Relaxed structures: RbBrF

In RbBrF, a fraction x of the Rb atoms was replaced by Cs. Every composition used one cell of 12 atoms with 4 of these sites, and the atoms and the lattice relaxed.

RbBrF (I4/mmm), relaxed in PBEsol:
{"group": "I4/mmm", "cell": {"a": 4.033, "c": 19.344}, "sites": [["Br", "4e", 0, 0, 0.4383], ["F", "4e", 0, 0, 0.3128], ["Rb", "4e", 0, 0, 0.1713]]}

RbBrF (I4/mmm), relaxed in r2SCAN+D4:
{"group": "I4/mmm", "cell": {"a": 4.02, "c": 19.612}, "sites": [["Br", "4e", 0, 0, 0.4394], ["F", "4e", 0, 0, 0.3128], ["Rb", "4e", 0, 0, 0.1726]]}

CsRb3Br4F4 (Amm2), relaxed in PBEsol:
{"group": "Amm2", "cell": {"a": 5.803, "b": 5.805, "c": 19.427}, "sites": [["Br", "2a", 0, 0, 0.4386], ["Br", "2a", 0, 0, 0.5616], ["Br", "2b", 0.5, 0, 0.0594], ["Br", "2b", 0.5, 0, 0.9364], ["Cs", "2a", 0, 0, 0.1688], ["F", "2a", 0, 0, 0.3172], ["F", "2a", 0, 0, 0.6896], ["F", "2b", 0.5, 0, 0.1869], ["F", "2b", 0.5, 0, 0.8128], ["Rb", "2a", 0, 0, 0.8293], ["Rb", "2b", 0.5, 0, 0.3282], ["Rb", "2b", 0.5, 0, 0.6712]]}

CsRb3Br4F4 (Amm2), relaxed in r2SCAN:
{"group": "Amm2", "cell": {"a": 5.819, "b": 5.82, "c": 19.767}, "sites": [["Br", "2a", 0, 0, 0.4394], ["Br", "2a", 0, 0, 0.5599], ["Br", "2b", 0.5, 0, 0.0574], ["Br", "2b", 0.5, 0, 0.9369], ["Cs", "2a", 0, 0, 0.1705], ["F", "2a", 0, 0, 0.3184], ["F", "2a", 0, 0, 0.6902], ["F", "2b", 0.5, 0, 0.1871], ["F", "2b", 0.5, 0, 0.813], ["Rb", "2a", 0, 0, 0.828], ["Rb", "2b", 0.5, 0, 0.3266], ["Rb", "2b", 0.5, 0, 0.6727]]}

CsRb3Br4F4 (Amm2), relaxed in r2SCAN+D4:
{"group": "Amm2", "cell": {"a": 5.789, "b": 5.789, "c": 19.736}, "sites": [["Br", "2a", 0, 0, 0.4393], ["Br", "2a", 0, 0, 0.56], ["Br", "2b", 0.5, 0, 0.0574], ["Br", "2b", 0.5, 0, 0.9368], ["Cs", "2a", 0, 0, 0.1705], ["F", "2a", 0, 0, 0.3183], ["F", "2a", 0, 0, 0.6903], ["F", "2b", 0.5, 0, 0.1872], ["F", "2b", 0.5, 0, 0.8128], ["Rb", "2a", 0, 0, 0.8282], ["Rb", "2b", 0.5, 0, 0.3266], ["Rb", "2b", 0.5, 0, 0.6725]]}

CsRbBr2F2 (Cmcm), relaxed in PBEsol:
{"group": "Cmcm", "cell": {"a": 5.894, "b": 19.494, "c": 5.896}, "sites": [["Br", "4c", 0, 0.1868, 0.25], ["Br", "4c", 0, 0.3095, 0.25], ["Cs", "4c", 0, 0.4192, 0.75], ["F", "4c", 0, 0.0604, 0.25], ["F", "4c", 0, 0.4321, 0.25], ["Rb", "4c", 0, 0.0794, 0.75]]}

CsRbBr2F2 (Cmcm), relaxed in r2SCAN:
{"group": "Cmcm", "cell": {"a": 5.915, "b": 19.851, "c": 5.921}, "sites": [["Br", "4c", 0, 0.1919, 0.25], ["Br", "4c", 0, 0.312, 0.25], ["Cs", "4c", 0, 0.0786, 0.75], ["F", "4c", 0, 0.0693, 0.25], ["F", "4c", 0, 0.4402, 0.25], ["Rb", "4c", 0, 0.4218, 0.75]]}

CsRbBr2F2 (Cmcm), relaxed in r2SCAN+D4:
{"group": "Cmcm", "cell": {"a": 5.883, "b": 19.823, "c": 5.888}, "sites": [["Br", "4c", 0, 0.1919, 0.25], ["Br", "4c", 0, 0.3121, 0.25], ["Cs", "4c", 0, 0.0786, 0.75], ["F", "4c", 0, 0.0693, 0.25], ["F", "4c", 0, 0.4403, 0.25], ["Rb", "4c", 0, 0.4216, 0.75]]}

Cs3RbBr4F4 (Amm2), relaxed in PBEsol:
{"group": "Amm2", "cell": {"a": 5.977, "b": 5.978, "c": 19.552}, "sites": [["Br", "2a", 0, 0, 0.4387], ["Br", "2a", 0, 0, 0.5612], ["Br", "2b", 0.5, 0, 0.0597], ["Br", "2b", 0.5, 0, 0.9372], ["Cs", "2a", 0, 0, 0.1686], ["Cs", "2b", 0.5, 0, 0.3315], ["Cs", "2b", 0.5, 0, 0.6678], ["F", "2a", 0, 0, 0.3175], ["F", "2a", 0, 0, 0.6894], ["F", "2b", 0.5, 0, 0.1844], ["F", "2b", 0.5, 0, 0.8149], ["Rb", "2a", 0, 0, 0.8289]]}

Cs3RbBr4F4 (Amm2), relaxed in r2SCAN:
{"group": "Amm2", "cell": {"a": 6.005, "b": 6.004, "c": 19.943}, "sites": [["Br", "2a", 0, 0, 0.441], ["Br", "2a", 0, 0, 0.5606], ["Br", "2b", 0.5, 0, 0.0619], ["Br", "2b", 0.5, 0, 0.9422], ["Cs", "2a", 0, 0, 0.8295], ["Cs", "2b", 0.5, 0, 0.3305], ["Cs", "2b", 0.5, 0, 0.6708], ["F", "2a", 0, 0, 0.3094], ["F", "2a", 0, 0, 0.681], ["F", "2b", 0.5, 0, 0.1843], ["F", "2b", 0.5, 0, 0.8166], ["Rb", "2a", 0, 0, 0.1721]]}

Cs3RbBr4F4 (Amm2), relaxed in r2SCAN+D4:
{"group": "Amm2", "cell": {"a": 5.972, "b": 5.971, "c": 19.915}, "sites": [["Br", "2a", 0, 0, 0.4394], ["Br", "2a", 0, 0, 0.5591], ["Br", "2b", 0.5, 0, 0.0578], ["Br", "2b", 0.5, 0, 0.938], ["Cs", "2a", 0, 0, 0.1704], ["Cs", "2b", 0.5, 0, 0.3292], ["Cs", "2b", 0.5, 0, 0.6694], ["F", "2a", 0, 0, 0.3189], ["F", "2a", 0, 0, 0.6907], ["F", "2b", 0.5, 0, 0.1835], ["F", "2b", 0.5, 0, 0.8156], ["Rb", "2a", 0, 0, 0.8281]]}

CsBrF (I4/mmm), relaxed in HSE06:
{"group": "I4/mmm", "cell": {"a": 4.355, "c": 20.077}, "sites": [["Br", "4e", 0, 0, 0.4415], ["Cs", "4e", 0, 0, 0.1707], ["F", "4e", 0, 0, 0.3169]]}

CsBrF (I4/mmm), relaxed in r2SCAN:
{"group": "I4/mmm", "cell": {"a": 4.304, "c": 19.997}, "sites": [["Br", "4e", 0, 0, 0.4403], ["Cs", "4e", 0, 0, 0.1699], ["F", "4e", 0, 0, 0.3162]]}

CsBrF (I4/mmm), relaxed in r2SCAN+D4:
{"group": "I4/mmm", "cell": {"a": 4.28, "c": 19.974}, "sites": [["Br", "4e", 0, 0, 0.4402], ["Cs", "4e", 0, 0, 0.1698], ["F", "4e", 0, 0, 0.3161]]}
